Relaxed surfaces of PbSnO4 (Pbcn)

Miller indices refer to the conventional cell with roughly a = 4.9 Å, b = 12.3 Å, c = 5.1 Å. A slab's termination, or an adsorbate's site, needn't be the most stable one. Unless it was free, the lattice is the bulk crystal's, which may come from another functional.

A (110) slab with H added as an adsorbate (1 H, 32 O, 8 Pb and 8 Sn atoms, net moment 1 μB), relaxed in r2SCAN with the first 16 atoms held:
49
Lattice="5.261 0 0 0 13.3812 0 0 0 22.5363" pbc="T T F"
O 1.745 5.369 5.78
O 0.878 12.061 5.778
O 2.875 1.005 6.459
O 5.002 7.689 6.459
O 0.275 1.854 6.745
Pb 1.333 3.613 6.72
O 2.341 8.545 6.746
Pb 1.288 10.305 6.72
Sn 1.36 0.024 7.263
Sn 1.259 6.712 7.263
O 3.212 3.525 7.679
O 4.668 10.215 7.676
Sn 3.911 1.621 8.063
O 0.415 5.007 8.097
Sn 3.968 8.31 8.062
O 2.204 11.7 8.097
O 2.979 6.53 8.394
O 4.903 13.216 8.406
O 2.179 1.041 8.998
O 0.449 7.778 9.031
Pb 3.916 4.751 9.304
Pb 3.958 11.423 9.332
O 4.86 2.648 9.545
O 3.028 9.323 9.593
O 2.188 4.08 10.388
O 0.385 10.766 10.531
Pb 1.337 1.952 10.673
Pb 1.26 8.654 10.796
O 4.758 5.657 11.021
O 3.152 12.406 11.026
O 0.41 0.189 11.589
O 2.191 6.834 11.633
O 3.107 1.812 11.944
Sn 1.244 5.04 11.92
Sn 1.432 11.803 11.941
O 4.843 8.345 12.206
O 0.599 3.127 12.269
O 2.08 9.905 12.372
Sn 3.945 0.135 12.738
Sn 3.921 6.598 12.766
O 2.779 4.836 13.287
Pb 4.07 3.231 13.366
O 5.15 11.784 13.458
O 0.065 5.375 13.567
O 2.47 12.462 13.56
Pb 3.775 9.664 13.713
H 0.453 12.047 14.207
O 4.433 1.431 14.269
O 3.248 7.652 14.365

A (110) slab with H added as an adsorbate (1 H, 32 O, 8 Pb and 8 Sn atoms, net moment 1 μB), relaxed in r2SCAN with the first 16 atoms held:
49
Lattice="5.261 0 0 0 13.3812 0 0 0 22.5363" pbc="T T F"
O 1.745 5.369 5.78
O 0.878 12.061 5.778
O 2.875 1.005 6.459
O 5.002 7.689 6.459
O 0.275 1.854 6.745
Pb 1.333 3.613 6.72
O 2.341 8.545 6.746
Pb 1.288 10.305 6.72
Sn 1.36 0.024 7.263
Sn 1.259 6.712 7.263
O 3.212 3.525 7.679
O 4.668 10.215 7.676
Sn 3.911 1.621 8.063
O 0.415 5.007 8.097
Sn 3.968 8.31 8.062
O 2.204 11.7 8.097
O 2.979 6.533 8.414
O 4.907 13.227 8.412
O 2.169 1.06 9.029
O 0.462 7.764 8.99
Pb 3.927 4.753 9.345
Pb 3.976 11.439 9.341
O 4.778 2.619 9.6
O 3.058 9.332 9.583
O 2.191 4.024 10.394
O 0.429 10.732 10.484
Pb 1.254 1.968 10.68
Pb 1.348 8.611 10.708
O 4.851 5.651 11.028
O 3.128 12.371 11.046
O 0.364 0.148 11.601
O 2.252 6.838 11.588
Sn 1.324 5.011 11.971
O 4.876 8.304 11.968
Sn 1.393 11.762 11.976
O 2.863 1.68 12.337
O 0.541 3.134 12.31
O 2.097 9.86 12.352
Sn 3.966 6.592 12.755
Sn 3.988 13.328 12.843
H 2.165 1.637 13.016
O 2.923 4.867 13.208
Pb 3.972 9.704 13.313
O 5.018 11.479 13.299
O 0.207 5.531 13.625
O 2.392 12.424 13.59
Pb 4.4 3.373 13.978
O 4.731 1.104 14.331
O 3.53 7.948 14.252

A (110) slab with H added as an adsorbate (1 H, 32 O, 8 Pb and 8 Sn atoms, net moment 1 μB), relaxed in r2SCAN with the first 16 atoms held:
49
Lattice="5.261 0 0 0 13.3812 0 0 0 22.5363" pbc="T T F"
O 1.745 5.369 5.78
O 0.878 12.061 5.778
O 2.875 1.005 6.459
O 5.002 7.689 6.459
O 0.275 1.854 6.745
Pb 1.333 3.613 6.72
O 2.341 8.545 6.746
Pb 1.288 10.305 6.72
Sn 1.36 0.024 7.263
Sn 1.259 6.712 7.263
O 3.212 3.525 7.679
O 4.668 10.215 7.676
Sn 3.911 1.621 8.063
O 0.415 5.007 8.097
Sn 3.968 8.31 8.062
O 2.204 11.7 8.097
O 2.979 6.532 8.4
O 4.896 13.213 8.414
O 2.188 1.028 8.995
O 0.451 7.764 9.026
Pb 3.923 4.759 9.308
Pb 3.928 11.426 9.349
O 4.858 2.65 9.546
O 3.023 9.324 9.594
O 2.195 4.08 10.394
O 0.381 10.738 10.444
Pb 1.348 1.968 10.653
Pb 1.291 8.638 10.787
O 4.765 5.632 11.039
O 3.045 12.385 11.087
O 0.415 0.201 11.518
O 2.215 6.825 11.633
O 3.103 1.788 11.94
Sn 1.256 5.037 11.936
Sn 1.287 11.761 11.947
O 4.868 8.326 12.137
O 0.623 3.114 12.286
O 2.072 9.943 12.399
Sn 3.972 0.099 12.666
Sn 3.933 6.602 12.791
O 4.94 11.739 13.236
O 2.8 4.821 13.291
Pb 4.079 3.201 13.352
O 0.082 5.377 13.577
Pb 3.91 9.703 13.629
O 2.321 12.626 13.621
O 4.434 1.372 14.232
H 1.774 13.203 14.168
O 3.318 7.729 14.336

A (110) slab with H added as an adsorbate (1 H, 32 O, 8 Pb and 8 Sn atoms, net moment 1 μB), relaxed in r2SCAN with the first 16 atoms held:
49
Lattice="5.261 0 0 0 13.3812 0 0 0 22.5363" pbc="T T F"
O 1.745 5.369 5.78
O 0.878 12.061 5.778
O 2.875 1.005 6.459
O 5.002 7.689 6.459
O 0.275 1.854 6.745
Pb 1.333 3.613 6.72
O 2.341 8.545 6.746
Pb 1.288 10.305 6.72
Sn 1.36 0.024 7.263
Sn 1.259 6.712 7.263
O 3.212 3.525 7.679
O 4.668 10.215 7.676
Sn 3.911 1.621 8.063
O 0.415 5.007 8.097
Sn 3.968 8.31 8.062
O 2.204 11.7 8.097
O 2.98 6.525 8.395
O 4.901 13.223 8.407
O 2.164 1.072 8.996
O 0.446 7.76 9.028
Pb 3.918 4.753 9.313
Pb 3.957 11.426 9.332
O 4.84 2.651 9.576
O 3.039 9.319 9.58
O 0.437 10.759 10.434
O 2.228 4.049 10.464
Pb 1.296 1.955 10.701
Pb 1.284 8.662 10.746
O 4.832 5.653 10.999
O 3.102 12.339 11.028
O 2.297 6.848 11.544
O 0.396 0.195 11.591
O 3.054 1.662 11.943
Sn 1.31 5.088 11.966
Sn 1.361 11.768 11.966
O 4.807 8.465 12.151
O 0.59 3.205 12.375
O 2.032 9.85 12.362
Sn 4.018 6.669 12.674
Sn 3.949 13.345 12.762
O 2.974 4.838 13.244
Pb 3.956 3.044 13.302
O 5.059 11.656 13.27
O 0.346 5.863 13.544
Pb 3.794 9.9 13.574
O 2.456 12.314 13.584
O 4.398 1.315 14.26
O 3.203 7.657 14.298
H 2.25 7.477 14.354

A (110) slab (32 O, 8 Pb and 8 Sn atoms), relaxed in r2SCAN with the first 16 atoms held:
48
Lattice="5.261 0 0 0 13.3812 0 0 0 22.5363" pbc="T T F"
O 1.745 5.369 5.78
O 0.878 12.061 5.778
O 2.875 1.005 6.459
O 5.002 7.689 6.459
O 0.275 1.854 6.745
Pb 1.333 3.613 6.72
O 2.341 8.545 6.746
Pb 1.288 10.305 6.72
Sn 1.36 0.024 7.263
Sn 1.259 6.712 7.263
O 3.212 3.525 7.679
O 4.668 10.215 7.676
Sn 3.911 1.621 8.063
O 0.415 5.007 8.097
Sn 3.968 8.31 8.062
O 2.204 11.7 8.097
O 2.976 6.534 8.411
O 4.903 13.224 8.409
O 2.164 1.06 9.003
O 0.454 7.75 9.004
Pb 3.917 4.754 9.329
Pb 3.962 11.444 9.328
O 4.84 2.638 9.576
O 3.039 9.33 9.573
O 2.211 4.056 10.465
O 0.412 10.747 10.462
Pb 1.287 1.941 10.71
Pb 1.332 8.634 10.708
O 4.793 5.635 11.036
O 3.088 12.325 11.036
O 0.349 0.161 11.63
O 2.271 6.853 11.63
O 3.044 1.685 11.943
O 4.834 8.379 11.941
Sn 1.28 5.076 11.976
Sn 1.34 11.765 11.976
O 0.582 3.17 12.361
O 2.038 9.859 12.361
Sn 3.99 6.675 12.774
Sn 3.892 13.362 12.776
Pb 3.962 3.083 13.316
O 2.906 4.842 13.294
Pb 3.918 9.773 13.32
O 4.977 11.531 13.294
O 0.244 5.694 13.579
O 2.379 12.378 13.581
O 4.374 1.327 14.259
O 3.508 8.016 14.262
